Relaxed point defects in MoSc3N4 (I-43m)

Each is one defect in a periodic cell, named by the atoms that it adds and removes. Nearby atoms may have rearranged, and its site needn't be the most stable one. Unless it was free, the lattice is the bulk crystal's, which may come from another functional.

One interstitial N atom (Mo16N65Sc48, charge -1), loosely relaxed in r2SCAN:
129
Lattice="-8.8646 -8.8646 0 -8.8646 0 -8.8646 0 -8.8646 -8.8646" pbc="T T T"
Mo -16.739 -16.745 -16.756
Mo -9.84 -9.843 -16.748
Sc -14.407 -14.446 -16.634
Sc -12.187 -12.185 -16.606
Sc -14.405 -16.659 -14.408
N -14.422 -14.552 -14.443
Sc -16.637 -14.449 -14.413
N -12.156 -12.17 -14.428
Sc -9.966 -12.176 -14.404
Sc -7.735 -9.977 -14.397
Sc -12.112 -9.945 -14.414
N -9.945 -9.942 -14.435
N -7.766 -7.784 -14.437
Sc -9.971 -7.732 -14.394
Mo -12.282 -14.341 -14.261
Mo -14.228 -12.518 -14.215
Mo -14.259 -14.369 -12.288
Mo -12.296 -12.34 -12.302
Sc -14.414 -9.944 -12.272
Sc -12.164 -16.636 -12.157
Sc -9.964 -14.403 -12.158
Sc -16.602 -12.182 -12.208
N -10.002 -12.197 -12.195
Sc -7.751 -12.159 -12.163
N -12.198 -10.021 -12.21
Sc -9.978 -9.976 -12.177
Sc -5.543 -9.957 -12.158
Sc -12.169 -7.73 -12.178
Sc -7.739 -7.746 -12.177
N -5.514 -7.746 -12.189
Sc -9.961 -5.535 -12.168
N -7.707 -5.542 -12.192
N -12.13 -14.468 -12.129
N -14.425 -12.21 -12.146
N -7.769 -9.95 -12.136
N -9.948 -7.767 -12.137
Sc -12.165 -14.407 -9.958
Sc -7.734 -14.381 -9.973
Sc -14.406 -12.165 -9.993
N -12.193 -12.195 -10.005
Sc -9.969 -12.181 -9.967
N -14.444 -9.951 -9.996
Sc -12.204 -9.979 -10.003
N -10.009 -9.998 -10.006
Sc -3.333 -9.975 -9.951
N -12.139 -7.763 -9.96
Sc -14.389 -7.743 -9.997
N -7.712 -7.704 -10.006
Sc -5.526 -7.737 -9.962
Sc -12.17 -5.536 -9.962
Sc -7.737 -5.519 -9.988
N -5.514 -5.516 -10.002
Sc -9.974 -3.315 -9.98
N -7.764 -3.27 -9.964
N -9.947 -14.434 -9.943
Sc -5.544 -12.165 -9.934
N -7.763 -12.134 -9.936
N -5.579 -9.946 -9.914
N -3.271 -7.765 -9.936
N -9.949 -5.568 -9.95
Mo -9.831 -16.744 -9.833
Mo -16.742 -9.829 -9.849
Mo -7.884 -9.824 -9.823
Mo -9.837 -7.876 -9.84
Mo -9.845 -9.83 -7.887
Mo -7.877 -7.839 -7.886
N -7.768 -14.46 -7.772
Sc -12.166 -12.156 -7.759
N -9.942 -12.133 -7.769
Sc -14.391 -9.977 -7.757
N -3.271 -9.95 -7.756
N -12.143 -9.948 -7.779
N -14.438 -7.789 -7.786
N -5.584 -7.702 -7.792
N -7.771 -5.552 -7.775
Sc -5.546 -5.509 -7.78
N -9.95 -3.271 -7.766
Sc -7.74 -3.306 -7.751
Sc -9.975 -14.388 -7.736
N -5.505 -12.275 -7.729
Sc -7.72 -12.191 -7.705
N -7.725 -9.98 -7.716
Sc -5.54 -9.932 -7.665
Sc -12.178 -7.751 -7.75
N -10.005 -7.704 -7.713
Sc -3.32 -7.719 -7.729
N -1.136 -7.711 -7.714
N -12.19 -5.538 -7.713
Sc -9.977 -5.525 -7.746
N -3.331 -5.496 -7.711
N -5.512 -3.315 -7.724
N -7.708 -1.136 -7.719
N -9.957 -9.944 -5.575
N -7.783 -7.693 -5.573
N -5.582 -5.442 -5.585
N -3.27 -3.255 -5.571
N -7.781 -12.325 -5.512
Sc -9.939 -12.171 -5.544
N -5.918 -10.667 -5.521
Sc -12.162 -9.957 -5.546
Sc -7.78 -9.875 -5.538
N -5.288 -9.462 -5.541
N -12.185 -7.733 -5.517
Sc -9.983 -7.718 -5.528
N -3.281 -7.617 -5.511
Sc -5.511 -7.534 -5.529
N -10.001 -5.51 -5.515
Sc -7.773 -5.504 -5.545
N -1.151 -5.517 -5.513
N -7.722 -3.31 -5.516
N -5.516 -1.14 -5.523
Mo -3.436 -5.366 -5.392
Mo -5.388 -3.398 -5.385
Mo -5.404 -5.382 -3.431
Mo -3.437 -3.412 -3.44
Sc -9.971 -9.971 -3.317
N -7.774 -9.918 -3.278
N -9.944 -7.762 -3.272
Sc -7.736 -7.712 -3.321
N -5.517 -7.638 -3.315
N -7.709 -5.494 -3.328
N -3.275 -5.545 -3.273
N -5.568 -3.258 -3.265
N -1.139 -3.326 -3.331
N -3.332 -1.141 -3.323
N -7.71 -7.705 -1.144
N -5.515 -5.516 -1.143
N -3.33 -3.325 -1.13
N -1.141 -1.133 -1.14

One interstitial N atom (Mo16N65Sc48, charge -3, atomic moments summing to 1.9 μB), loosely relaxed in r2SCAN:
129
Lattice="-8.8646 -8.8646 0 -8.8646 0 -8.8646 0 -8.8646 -8.8646" pbc="T T T"
Mo -16.683 -16.66 -16.572
Sc -14.411 -14.41 -16.626
Sc -12.185 -12.186 -16.627
Mo -9.936 -9.908 -16.573
Sc -14.413 -16.641 -14.409
Sc -16.642 -14.409 -14.405
N -14.445 -14.447 -14.444
N -12.149 -12.152 -14.445
Sc -9.957 -12.182 -14.41
Sc -12.187 -9.954 -14.404
N -9.965 -9.968 -14.394
Sc -7.736 -9.994 -14.393
N -7.762 -7.765 -14.393
Sc -9.992 -7.739 -14.401
Mo -12.323 -14.273 -14.276
Mo -14.27 -12.327 -14.279
Mo -14.276 -14.28 -12.329
Mo -12.318 -12.32 -12.329
Sc -12.195 -16.633 -12.192
N -12.155 -14.441 -12.156
Sc -9.964 -14.402 -12.19
Sc -16.638 -12.189 -12.186
N -14.44 -12.158 -12.16
N -10.017 -12.204 -12.209
Sc -7.763 -12.18 -12.166
Sc -14.408 -9.959 -12.186
N -12.2 -10.014 -12.212
Sc -9.987 -9.982 -12.182
Sc -5.55 -9.97 -12.166
Sc -12.18 -7.764 -12.165
Sc -7.748 -7.746 -12.183
N -5.527 -7.715 -12.209
Sc -9.968 -5.552 -12.165
N -7.718 -5.531 -12.212
N -7.773 -9.959 -12.131
N -9.957 -7.774 -12.126
Mo -10.019 -16.579 -9.997
Sc -12.192 -14.403 -9.956
N -9.978 -14.402 -9.982
Sc -7.742 -14.413 -9.992
Sc -14.405 -12.191 -9.958
N -12.202 -12.207 -10.009
Sc -9.99 -12.203 -9.984
Sc -5.554 -12.176 -9.964
N -7.774 -12.137 -9.952
Mo -16.556 -10.038 -10.043
N -14.391 -9.984 -9.983
Sc -12.217 -9.989 -9.987
N -10.017 -10.014 -10.007
N -5.593 -9.958 -9.952
Sc -3.318 -9.988 -9.992
N -12.136 -7.773 -9.952
N -3.328 -7.753 -9.981
Sc -14.423 -7.746 -9.989
N -7.716 -7.714 -10.007
Sc -5.527 -7.741 -9.984
Sc -12.176 -5.555 -9.963
N -9.958 -5.595 -9.951
Sc -7.741 -5.514 -9.987
N -5.524 -5.528 -10.009
Sc -9.984 -3.307 -9.989
N -7.747 -3.339 -9.984
Mo -7.891 -9.84 -9.846
Mo -9.837 -7.893 -9.842
Mo -9.844 -9.848 -7.888
Mo -7.882 -7.886 -7.888
N -7.754 -14.448 -7.75
Sc -12.176 -12.17 -7.763
N -9.95 -12.138 -7.777
Sc -14.425 -9.996 -7.751
N -3.282 -9.976 -7.751
N -12.137 -9.95 -7.776
N -14.45 -7.753 -7.751
Sc -12.191 -7.755 -7.75
N -5.591 -7.78 -7.776
N -7.781 -5.593 -7.775
Sc -5.56 -5.554 -7.763
Sc -9.977 -5.541 -7.75
N -9.978 -3.279 -7.751
Sc -7.735 -3.305 -7.752
Sc -9.998 -14.414 -7.74
Sc -7.753 -12.188 -7.746
N -5.523 -12.208 -7.713
N -7.718 -10.012 -7.718
Sc -5.543 -9.978 -7.745
N -10.011 -7.72 -7.719
Sc -3.317 -7.733 -7.74
N -12.207 -5.524 -7.713
N -3.357 -5.509 -7.708
N -5.509 -3.357 -7.708
N -1.247 -7.619 -7.631
N -7.618 -1.248 -7.608
Sc -9.966 -12.17 -5.554
Sc -12.173 -9.967 -5.556
N -9.961 -9.957 -5.603
N -7.773 -7.769 -5.603
Sc -5.559 -7.766 -5.553
Sc -7.765 -5.558 -5.556
N -5.581 -5.581 -5.578
N -3.286 -3.286 -5.578
N -7.72 -12.214 -5.535
Sc -7.745 -9.985 -5.519
N -5.516 -10.013 -5.534
Sc -9.981 -7.75 -5.532
N -12.209 -7.719 -5.53
N -3.352 -7.713 -5.509
N -10.013 -5.522 -5.53
N -1.154 -5.513 -5.508
N -7.714 -3.352 -5.509
N -5.513 -1.154 -5.509
Mo -3.459 -5.408 -5.4
Mo -5.409 -3.458 -5.403
Mo -5.413 -5.412 -3.453
Mo -3.456 -3.454 -3.453
N -7.747 -9.986 -3.351
N -5.509 -7.711 -3.36
N -7.715 -5.511 -3.361
N -1.156 -3.357 -3.359
N -3.355 -1.152 -3.361
Sc -9.975 -9.985 -3.3
Sc -7.746 -7.756 -3.301
N -9.984 -7.748 -3.326
N -3.287 -5.579 -3.281
N -5.581 -3.287 -3.282
N -7.591 -7.581 -1.258
N -1.284 -1.273 -1.255
N -5.508 -5.509 -1.147
N -3.357 -3.357 -1.147
N -8.845 -8.883 -0.083

One interstitial N atom (Mo16N65Sc48, charge -2, atomic moments summing to 2.8 μB), loosely relaxed in r2SCAN:
129
Lattice="-8.8646 -8.8646 0 -8.8646 0 -8.8646 0 -8.8646 -8.8646" pbc="T T T"
Mo -16.642 -16.691 -16.571
Sc -14.41 -14.409 -16.627
Sc -12.186 -12.189 -16.626
Mo -9.966 -9.901 -16.553
Sc -14.41 -16.641 -14.402
Sc -16.638 -14.411 -14.406
N -14.445 -14.447 -14.443
N -12.151 -12.151 -14.443
Sc -9.959 -12.181 -14.409
Sc -12.186 -9.953 -14.4
N -9.967 -9.969 -14.387
Sc -7.737 -9.994 -14.393
N -7.763 -7.763 -14.398
Sc -9.995 -7.743 -14.4
Mo -12.325 -14.273 -14.275
Mo -14.271 -12.327 -14.275
Mo -14.28 -14.281 -12.326
Mo -12.316 -12.32 -12.325
Sc -12.202 -16.631 -12.202
N -12.157 -14.442 -12.156
Sc -9.966 -14.4 -12.196
Sc -16.632 -12.192 -12.193
N -14.439 -12.157 -12.157
N -10.018 -12.207 -12.204
Sc -7.763 -12.18 -12.17
Sc -14.392 -9.964 -12.202
N -12.204 -10.015 -12.204
Sc -9.985 -9.982 -12.187
Sc -5.552 -9.973 -12.169
Sc -12.178 -7.759 -12.168
Sc -7.748 -7.748 -12.183
N -5.528 -7.715 -12.205
Sc -9.97 -5.552 -12.169
N -7.716 -5.528 -12.206
N -7.773 -9.959 -12.128
N -9.957 -7.772 -12.126
Mo -10.018 -16.618 -10.022
Sc -12.192 -14.403 -9.964
N -9.979 -14.424 -9.981
Sc -7.735 -14.413 -9.993
Sc -14.403 -12.191 -9.964
N -12.203 -12.206 -10.01
Sc -9.986 -12.198 -9.984
Sc -5.553 -12.176 -9.964
N -7.774 -12.141 -9.954
Mo -16.558 -9.978 -10.037
N -14.403 -9.979 -9.978
Sc -12.203 -9.984 -9.984
N -10.014 -10.013 -10.008
N -5.594 -9.959 -9.953
Sc -3.319 -9.99 -9.989
N -12.135 -7.772 -9.954
N -3.322 -7.752 -9.979
Sc -14.416 -7.743 -9.988
N -7.717 -7.713 -10.008
Sc -5.532 -7.746 -9.983
Sc -12.176 -5.554 -9.964
N -9.957 -5.589 -9.953
Sc -7.745 -5.523 -9.983
N -5.526 -5.527 -10.011
Sc -9.995 -3.307 -9.989
N -7.748 -3.31 -9.985
Mo -7.89 -9.841 -9.844
Mo -9.839 -7.889 -9.844
Mo -9.844 -9.848 -7.888
Mo -7.883 -7.884 -7.889
N -7.755 -14.455 -7.751
Sc -12.173 -12.174 -7.761
N -9.95 -12.14 -7.777
N -12.139 -9.953 -7.776
Sc -12.191 -7.752 -7.751
N -5.59 -7.778 -7.776
N -7.78 -5.589 -7.775
Sc -5.56 -5.553 -7.762
Sc -9.979 -5.539 -7.75
N -9.979 -3.282 -7.751
Sc -9.994 -14.414 -7.736
Sc -7.751 -12.187 -7.748
N -5.524 -12.21 -7.712
Sc -14.41 -9.995 -7.735
N -7.716 -10.011 -7.719
Sc -5.537 -9.98 -7.746
N -3.285 -9.976 -7.748
N -14.445 -7.757 -7.748
N -10.012 -7.719 -7.721
Sc -3.322 -7.733 -7.734
N -12.208 -5.524 -7.713
N -3.358 -5.51 -7.713
N -5.508 -3.355 -7.713
Sc -7.737 -3.308 -7.739
N -1.244 -7.611 -7.635
N -7.618 -1.254 -7.618
Sc -9.967 -12.174 -5.554
Sc -12.172 -9.969 -5.555
N -9.958 -9.959 -5.602
N -7.773 -7.771 -5.603
Sc -5.56 -7.763 -5.552
Sc -7.767 -5.556 -5.554
N -5.582 -5.58 -5.58
N -3.286 -3.287 -5.58
N -7.717 -12.211 -5.533
Sc -7.746 -9.982 -5.53
N -5.52 -10.014 -5.53
N -12.209 -7.718 -5.531
Sc -9.982 -7.75 -5.538
N -3.353 -7.712 -5.512
N -10.015 -5.523 -5.53
N -1.153 -5.515 -5.509
N -7.714 -3.352 -5.51
N -5.513 -1.155 -5.509
Mo -3.46 -5.409 -5.403
Mo -5.408 -3.459 -5.404
Mo -5.413 -5.413 -3.458
Mo -3.454 -3.454 -3.458
N -5.508 -7.714 -3.359
N -7.715 -5.51 -3.358
N -1.153 -3.355 -3.359
N -3.359 -1.151 -3.36
Sc -9.991 -9.985 -3.316
N -7.748 -9.982 -3.332
N -9.984 -7.751 -3.326
Sc -7.741 -7.748 -3.312
N -3.288 -5.578 -3.282
N -5.58 -3.289 -3.282
N -7.603 -7.593 -1.254
N -1.275 -1.267 -1.262
N -5.509 -5.51 -1.149
N -3.357 -3.355 -1.148
N -8.864 -8.881 -0.059

One interstitial N atom (Mo16N65Sc48, charge -4, atomic moments summing to 1 μB), loosely relaxed in r2SCAN:
129
Lattice="-8.8646 -8.8646 0 -8.8646 0 -8.8646 0 -8.8646 -8.8646" pbc="T T T"
Sc -14.414 -14.414 -16.624
Sc -12.182 -12.183 -16.624
Mo -16.678 -16.678 -16.541
Mo -9.918 -9.915 -16.54
Sc -14.417 -16.648 -14.405
Sc -16.649 -14.417 -14.406
N -14.448 -14.448 -14.443
Sc -9.949 -12.178 -14.406
N -12.148 -12.149 -14.444
N -9.961 -9.964 -14.371
Sc -7.74 -9.989 -14.395
Sc -12.178 -9.947 -14.405
N -7.767 -7.768 -14.372
Sc -9.989 -7.741 -14.398
Mo -12.327 -14.271 -14.275
Mo -14.27 -12.327 -14.276
Mo -14.275 -14.278 -12.329
Mo -12.32 -12.321 -12.329
Sc -12.182 -16.644 -12.189
N -12.153 -14.443 -12.159
Sc -9.954 -14.414 -12.187
Sc -16.643 -12.184 -12.188
N -14.443 -12.155 -12.159
N -10.015 -12.206 -12.207
Sc -7.767 -12.178 -12.166
Sc -14.412 -9.954 -12.188
N -12.206 -10.014 -12.206
Sc -9.986 -9.984 -12.186
Sc -5.553 -9.966 -12.167
Sc -12.178 -7.767 -12.167
Sc -7.746 -7.746 -12.186
N -5.524 -7.717 -12.207
Sc -9.966 -5.553 -12.166
N -7.718 -5.525 -12.207
N -7.772 -9.959 -12.124
N -9.959 -7.772 -12.124
Mo -10.016 -16.58 -10.056
Mo -16.577 -10.016 -10.055
Sc -12.189 -14.406 -9.959
N -9.986 -14.399 -9.983
Sc -7.747 -14.424 -9.987
Sc -14.405 -12.19 -9.959
N -12.206 -12.205 -10.008
Sc -9.991 -12.211 -9.986
Sc -5.556 -12.175 -9.96
N -7.774 -12.139 -9.952
N -14.4 -9.984 -9.981
Sc -12.214 -9.989 -9.987
N -10.019 -10.018 -10.002
N -5.591 -9.958 -9.952
Sc -3.306 -9.984 -9.988
N -12.138 -7.773 -9.953
Sc -14.426 -7.747 -9.986
N -7.712 -7.712 -10.002
Sc -5.518 -7.741 -9.987
N -3.331 -7.746 -9.982
Sc -12.174 -5.556 -9.96
N -9.958 -5.592 -9.952
Sc -7.742 -5.517 -9.986
N -5.525 -5.525 -10.008
Sc -9.984 -3.303 -9.986
N -7.746 -3.33 -9.982
Mo -7.894 -9.836 -9.852
Mo -9.836 -7.893 -9.855
Mo -9.843 -9.845 -7.883
Mo -7.885 -7.886 -7.883
Sc -12.173 -12.172 -7.763
N -9.95 -12.141 -7.777
N -12.141 -9.951 -7.776
N -3.284 -9.977 -7.751
N -5.588 -7.781 -7.775
N -7.78 -5.589 -7.775
Sc -5.558 -5.557 -7.763
Sc -9.995 -14.424 -7.749
N -7.753 -14.445 -7.75
Sc -7.754 -12.191 -7.747
N -5.522 -12.21 -7.712
Sc -14.424 -9.994 -7.748
N -7.718 -10.012 -7.724
Sc -5.539 -9.977 -7.746
N -14.444 -7.754 -7.75
Sc -12.19 -7.754 -7.747
N -10.012 -7.719 -7.726
Sc -3.306 -7.736 -7.749
N -12.209 -5.523 -7.713
Sc -9.978 -5.541 -7.747
N -3.357 -5.509 -7.707
N -5.509 -3.357 -7.707
N -9.979 -3.287 -7.749
Sc -7.737 -3.305 -7.749
N -1.247 -7.619 -7.632
N -7.619 -1.247 -7.625
Sc -9.964 -12.169 -5.555
Sc -12.17 -9.964 -5.555
N -9.96 -9.96 -5.61
N -7.769 -7.77 -5.61
Sc -5.56 -7.769 -5.553
Sc -7.769 -5.56 -5.555
N -5.583 -5.582 -5.577
N -3.285 -3.285 -5.577
N -7.719 -12.216 -5.536
Sc -7.746 -9.984 -5.522
N -5.514 -10.014 -5.535
N -12.217 -7.719 -5.537
Sc -9.984 -7.748 -5.525
N -3.353 -7.71 -5.512
N -10.014 -5.515 -5.536
N -1.157 -5.512 -5.511
N -7.71 -3.354 -5.51
N -5.511 -1.159 -5.51
Mo -3.46 -5.407 -5.4
Mo -5.408 -3.461 -5.4
Mo -5.412 -5.412 -3.453
Mo -3.456 -3.456 -3.452
N -7.751 -9.981 -3.358
N -9.98 -7.75 -3.361
N -5.508 -7.71 -3.359
N -7.711 -5.508 -3.359
N -1.157 -3.358 -3.359
N -3.359 -1.157 -3.359
Sc -9.98 -9.979 -3.306
Sc -7.752 -7.752 -3.306
N -3.286 -5.581 -3.28
N -5.582 -3.287 -3.28
N -7.589 -7.586 -1.257
N -1.28 -1.276 -1.256
N -5.508 -5.508 -1.147
N -3.358 -3.357 -1.146
N -8.864 -8.866 -0.076

Sc in place of one Mo atom (Mo15N64Sc49, charge +1, atomic moments summing to 1.8 μB), loosely relaxed in r2SCAN:
128
Lattice="-8.8646 -8.8646 0 -8.8646 0 -8.8646 0 -8.8646 -8.8646" pbc="T T T"
Mo -9.925 -9.913 -16.774
Sc -16.582 -16.596 -16.595
Sc -14.384 -14.382 -16.609
Sc -12.179 -12.179 -16.624
N -9.963 -9.961 -14.458
Sc -14.383 -16.61 -14.384
Sc -16.611 -14.383 -14.386
N -14.425 -14.425 -14.427
Sc -9.965 -12.178 -14.413
N -12.147 -12.147 -14.443
Sc -12.18 -9.966 -14.413
Sc -7.742 -9.982 -14.397
N -7.752 -7.75 -14.389
Sc -9.98 -7.743 -14.395
Mo -12.304 -14.267 -14.266
Mo -14.27 -12.304 -14.268
Mo -14.276 -14.276 -12.305
Mo -12.308 -12.309 -12.318
Sc -12.181 -16.626 -12.177
Sc -9.967 -14.409 -12.17
Sc -16.626 -12.177 -12.173
N -10.016 -12.209 -12.208
Sc -7.757 -12.174 -12.176
Sc -14.411 -9.968 -12.173
N -12.209 -10.014 -12.207
Sc -9.986 -9.987 -12.19
Sc -5.555 -9.971 -12.179
Sc -12.174 -7.758 -12.173
Sc -7.74 -7.74 -12.174
N -5.51 -7.706 -12.187
Sc -9.969 -5.555 -12.178
N -7.706 -5.512 -12.188
N -12.149 -14.44 -12.145
N -14.439 -12.15 -12.146
N -7.778 -9.954 -12.146
N -9.953 -7.78 -12.148
N -9.957 -14.453 -9.956
Sc -12.173 -14.41 -9.966
Sc -7.741 -14.383 -9.981
Sc -14.413 -12.174 -9.966
N -12.205 -12.204 -10.012
Sc -9.986 -12.193 -9.985
Sc -5.556 -12.178 -9.969
N -7.774 -12.14 -9.956
N -14.454 -9.956 -9.957
Sc -12.193 -9.986 -9.985
N -10.008 -10.008 -10.008
N -5.584 -9.955 -9.955
Sc -3.352 -10.003 -9.998
N -12.143 -7.773 -9.956
N -3.251 -7.78 -9.952
Sc -14.385 -7.74 -9.981
N -7.711 -7.712 -9.994
Sc -5.532 -7.742 -9.978
Sc -12.178 -5.557 -9.968
N -9.956 -5.587 -9.954
Sc -7.742 -5.53 -9.977
N -5.521 -5.522 -10.005
Sc -10.001 -3.357 -9.997
N -7.78 -3.264 -9.954
Mo -9.878 -16.811 -9.9
Mo -16.806 -9.873 -9.905
Mo -7.885 -9.836 -9.841
Mo -9.836 -7.885 -9.843
Mo -9.846 -9.848 -7.883
Mo -7.871 -7.872 -7.876
N -7.754 -14.386 -7.75
Sc -12.175 -12.174 -7.762
N -9.955 -12.147 -7.778
N -12.148 -9.955 -7.776
N -3.29 -9.952 -7.777
N -14.385 -7.754 -7.752
N -5.567 -7.768 -7.769
N -1.079 -7.76 -7.779
N -7.769 -5.57 -7.768
Sc -5.551 -5.547 -7.759
N -9.955 -3.284 -7.778
N -7.758 -1.082 -7.76
Sc -9.978 -14.389 -7.748
Sc -7.742 -12.173 -7.742
N -5.516 -12.191 -7.713
Sc -14.394 -9.98 -7.745
N -7.721 -9.993 -7.715
Sc -5.54 -9.98 -7.741
Sc -12.172 -7.742 -7.742
N -9.993 -7.721 -7.716
Sc -3.327 -7.748 -7.74
N -12.19 -5.516 -7.712
Sc -9.979 -5.538 -7.741
N -3.332 -5.526 -7.715
Sc -7.749 -3.318 -7.746
N -5.525 -3.334 -7.715
Sc -9.965 -12.178 -5.557
Sc -12.178 -9.965 -5.557
N -9.957 -9.955 -5.579
N -7.766 -7.765 -5.57
Sc -5.55 -7.758 -5.55
N -5.575 -5.575 -5.578
Sc -7.758 -5.547 -5.55
N -3.286 -3.286 -5.581
N -7.708 -12.185 -5.512
Sc -7.745 -9.978 -5.535
N -5.528 -10.008 -5.519
N -12.184 -7.707 -5.51
Sc -9.976 -7.744 -5.536
N -3.326 -7.711 -5.53
N -10.01 -5.527 -5.517
N -1.148 -5.526 -5.525
N -7.714 -3.328 -5.529
N -5.526 -1.147 -5.524
Mo -3.451 -5.407 -5.41
Mo -5.409 -3.448 -5.412
Mo -3.451 -3.452 -3.459
Mo -5.417 -5.418 -3.45
Sc -10.002 -10.004 -3.343
N -7.786 -9.95 -3.267
Sc -7.733 -7.737 -3.325
N -5.524 -7.713 -3.332
N -3.288 -5.576 -3.287
N -7.715 -5.524 -3.332
N -1.152 -3.352 -3.349
N -5.576 -3.289 -3.288
N -3.35 -1.15 -3.348
N -9.951 -7.787 -3.247
N -1.181 -1.188 -1.164
N -7.745 -7.731 -1.093
N -5.523 -5.522 -1.145
N -3.347 -3.348 -1.149

Sc in place of one Mo atom (Mo15N64Sc49, charge +3), loosely relaxed in r2SCAN:
128
Lattice="-8.8646 -8.8646 0 -8.8646 0 -8.8646 0 -8.8646 -8.8646" pbc="T T T"
Mo -9.91 -9.913 -16.811
Sc -16.554 -16.552 -16.551
Sc -14.377 -14.377 -16.606
Sc -12.186 -12.187 -16.628
N -9.954 -9.954 -14.459
Sc -14.375 -16.611 -14.377
Sc -16.611 -14.375 -14.377
N -14.421 -14.421 -14.424
Sc -9.969 -12.169 -14.41
N -12.148 -12.148 -14.448
Sc -12.169 -9.969 -14.41
Sc -7.744 -9.982 -14.377
N -7.753 -7.752 -14.394
Sc -9.982 -7.743 -14.378
Mo -12.298 -14.271 -14.269
Mo -14.272 -12.297 -14.271
Mo -14.277 -14.279 -12.303
Mo -12.308 -12.31 -12.321
Sc -12.185 -16.626 -12.183
Sc -9.973 -14.405 -12.171
Sc -16.625 -12.185 -12.184
N -10.02 -12.208 -12.208
Sc -7.759 -12.174 -12.172
Sc -14.404 -9.974 -12.173
N -12.207 -10.019 -12.207
Sc -9.988 -9.988 -12.188
Sc -5.554 -9.975 -12.178
Sc -12.175 -7.76 -12.172
Sc -7.74 -7.74 -12.166
N -5.508 -7.706 -12.185
Sc -9.975 -5.554 -12.178
N -7.706 -5.508 -12.184
N -12.152 -14.44 -12.147
N -14.439 -12.153 -12.148
N -7.777 -9.954 -12.144
N -9.953 -7.778 -12.144
N -9.956 -14.461 -9.953
Sc -12.173 -14.404 -9.97
Sc -7.746 -14.375 -9.982
Sc -14.403 -12.175 -9.972
N -12.203 -12.203 -10.015
Sc -9.987 -12.191 -9.988
Sc -5.557 -12.18 -9.972
N -7.774 -12.148 -9.955
N -14.46 -9.956 -9.953
Sc -12.193 -9.987 -9.988
N -10.008 -10.007 -10.009
N -5.583 -9.954 -9.953
Sc -3.364 -10.009 -10.01
N -12.149 -7.773 -9.955
N -3.226 -7.783 -9.951
Sc -14.376 -7.746 -9.983
N -7.714 -7.715 -9.988
Sc -5.536 -7.74 -9.98
Sc -12.18 -5.557 -9.971
N -9.954 -5.584 -9.953
Sc -7.741 -5.536 -9.98
N -5.521 -5.521 -10.005
Sc -10.01 -3.364 -10.01
N -7.783 -3.224 -9.951
Mo -9.905 -16.809 -9.905
Mo -16.809 -9.908 -9.904
Mo -7.886 -9.839 -9.844
Mo -9.84 -7.884 -9.845
Mo -9.845 -9.846 -7.886
Mo -7.869 -7.867 -7.868
N -7.754 -14.394 -7.754
Sc -12.17 -12.169 -7.763
N -9.953 -12.148 -7.778
N -12.149 -9.953 -7.777
N -3.224 -9.948 -7.789
N -14.395 -7.755 -7.754
N -5.555 -7.768 -7.768
N -1.073 -7.797 -7.796
N -7.769 -5.555 -7.767
Sc -5.547 -5.547 -7.758
N -9.948 -3.221 -7.791
N -7.798 -1.073 -7.798
Sc -9.983 -14.378 -7.743
Sc -7.742 -12.167 -7.741
N -5.509 -12.182 -7.71
Sc -14.379 -9.984 -7.744
N -7.717 -9.989 -7.717
Sc -5.543 -9.981 -7.742
Sc -12.168 -7.742 -7.742
N -9.991 -7.718 -7.718
Sc -3.344 -7.728 -7.729
N -12.181 -5.508 -7.711
Sc -9.981 -5.543 -7.742
N -3.327 -5.529 -7.716
Sc -7.728 -3.345 -7.729
N -5.53 -3.327 -7.716
Sc -9.97 -12.177 -5.557
Sc -12.178 -9.969 -5.557
N -9.954 -9.953 -5.584
N -7.767 -7.766 -5.557
N -5.577 -5.576 -5.575
N -3.29 -3.29 -5.58
N -7.705 -12.181 -5.51
Sc -7.741 -9.98 -5.54
N -5.523 -10.011 -5.521
Sc -5.544 -7.762 -5.546
N -12.181 -7.705 -5.509
Sc -9.981 -7.742 -5.542
N -3.323 -7.714 -5.531
N -10.011 -5.523 -5.521
Sc -7.761 -5.544 -5.546
N -1.148 -5.528 -5.526
N -7.716 -3.321 -5.532
N -5.529 -1.148 -5.527
Mo -3.454 -5.411 -5.41
Mo -5.413 -3.45 -5.413
Mo -3.453 -3.453 -3.459
Sc -10.009 -10.009 -3.36
Mo -5.423 -5.424 -3.446
N -1.15 -3.352 -3.352
N -3.351 -1.15 -3.352
Sc -7.73 -7.73 -3.346
N -5.531 -7.718 -3.325
N -3.293 -5.576 -3.288
N -7.718 -5.531 -3.323
N -5.576 -3.294 -3.289
N -7.787 -9.951 -3.227
N -9.95 -7.789 -3.225
N -1.183 -1.184 -1.185
N -7.804 -7.804 -1.072
N -5.531 -5.53 -1.142
N -3.348 -3.348 -1.15
